Relaxed surfaces of STe8 (C2)

Miller indices refer to the conventional cell with roughly a = 7.6 Å, b = 4.4 Å, c = 17.2 Å, beta = 90.2°. A slab's termination, or an adsorbate's site, needn't be the most stable one. Unless it was free, the lattice is the bulk crystal's, which may come from another functional.

A (110) slab (3 S and 24 Te atoms), relaxed in r2SCAN+rVV10 with the first 9 atoms held:
27
Lattice="4.4295 0 0 -0.0828 17.3151 0 0 0 24.0851" pbc="T T F"
Te 2.742 5.666 11.007
Te 2.701 11.633 11
S 2.509 17.306 11.295
Te 0.968 3.666 12.025
Te 0.94 9.638 12.01
Te 0.894 15.591 12.06
Te 2.711 7.653 13.046
Te 2.705 1.699 13.085
Te 2.67 13.625 13.053
Te 0.432 5.707 7.174
Te 0.41 11.69 7.164
S 0.3 0.055 7.36
Te 3.13 9.678 8.117
Te 3.112 15.624 8.123
Te 3.148 3.692 8.175
Te 0.482 7.681 9.139
Te 0.475 1.714 9.159
Te 0.426 13.663 9.155
Te 0.523 5.653 14.857
Te 0.477 11.561 14.858
S 0.3 17.254 15.208
Te 3.17 3.676 15.926
Te 3.149 9.595 15.95
Te 3.124 15.511 16.021
Te 0.436 1.667 16.91
Te 0.429 7.586 16.884
Te 0.408 13.513 16.901

A (100) slab (3 S and 24 Te atoms), relaxed in r2SCAN+rVV10:
27
Lattice="4.4889 0 0 0 17.3153 0 0 0 23.94" pbc="T T F"
Te 4.001 9.573 7.135
Te 3.947 3.613 7.186
Te 3.953 15.507 7.156
Te 1.188 5.627 8.101
Te 1.208 11.574 8.09
S 0.843 17.257 8.077
Te 3.853 1.659 9.13
Te 3.899 7.613 9.13
Te 3.917 13.551 9.148
Te 1.632 3.621 10.963
Te 1.639 9.586 10.963
Te 1.598 15.529 10.966
Te 3.414 5.621 11.959
Te 3.414 11.568 11.981
S 3.066 17.252 11.97
Te 1.598 1.659 12.974
Te 1.639 7.602 12.977
Te 1.632 13.568 12.977
Te 3.917 3.637 14.792
Te 3.899 9.575 14.81
Te 3.853 15.529 14.81
Te 1.188 11.561 15.839
Te 1.208 5.615 15.85
S 0.843 17.247 15.863
Te 3.953 1.681 16.784
Te 4.001 7.615 16.805
Te 3.947 13.576 16.754

A (310) slab (5 S and 40 Te atoms), relaxed in r2SCAN+rVV10 with the first 18 atoms held:
45
Lattice="7.7409 0 0 -0.0474 17.3152 0 0 0 24.9115" pbc="T T F"
Te 3.968 3.714 11.122
Te 3.937 9.686 11.121
Te 3.971 15.64 11.138
Te 1.17 1.753 11.593
Te 6.822 5.714 11.569
Te 1.114 7.706 11.559
Te 6.798 11.681 11.581
Te 1.105 13.678 11.571
S 7.128 0.041 11.742
Te 0.131 3.725 13.336
Te 0.101 9.697 13.336
Te 0.134 15.651 13.353
Te 5.075 1.764 13.808
Te 2.986 5.725 13.783
Te 5.019 7.717 13.773
Te 2.962 11.691 13.796
Te 5.01 13.689 13.785
S 3.292 0.051 13.956
Te 0.989 1.735 7.2
Te 6.831 5.685 7.188
Te 0.96 7.687 7.195
Te 6.824 11.652 7.197
Te 0.969 13.657 7.237
S 7.036 17.312 7.307
Te 0.054 3.692 8.974
Te 0.032 9.672 8.981
Te 0.062 15.62 8.971
Te 2.943 5.676 9.343
Te 4.903 7.708 9.335
Te 4.928 1.754 9.351
Te 2.941 11.652 9.351
Te 4.916 13.686 9.374
S 3.219 0 9.501
Te 4.022 3.725 15.482
Te 3.996 9.705 15.492
Te 4.006 15.664 15.513
Te 6.891 5.76 16.041
Te 1.178 7.739 16.027
Te 6.839 11.691 16.042
Te 1.139 13.678 16.005
Te 1.185 1.785 16.051
S 7.1 0.088 16.194
Te 0.252 3.794 17.678
Te 0.158 9.726 17.682
Te 0.079 15.652 17.666

A (111) slab (3 S and 24 Te atoms), relaxed in r2SCAN+rVV10 with the first 11 atoms held:
27
Lattice="4.4295 0 0 2.1918 17.7529 0 0 0 25.1874" pbc="T T F"
Te 4.986 7.26 10.508
S 4.783 17.063 10.905
Te 3.169 15.222 11.277
Te 4.945 13.087 11.817
Te 2.742 4.911 11.861
Te 0.968 2.737 12.417
Te 2.705 0.587 13.024
Te 2.701 10.736 13.154
Te 5.37 8.568 13.705
Te 2.711 6.406 14.283
S 2.509 16.208 14.679
S 0.547 0.473 7.019
Te 5.64 16.433 7.53
Te 4.974 5.875 8.063
Te 2.849 14.467 8.515
Te 3.247 3.728 8.578
Te 0.592 1.65 9.223
Te 4.905 11.588 9.396
Te 3.196 9.403 9.898
Te 5.343 14.276 15.003
Te 4.822 4.145 15.638
Te 2.893 12.039 15.642
Te 3.003 1.959 16.114
Te 2.48 17.535 16.67
Te 4.679 10.003 17.165
Te 2.817 7.909 17.356
Te 4.567 5.668 17.924
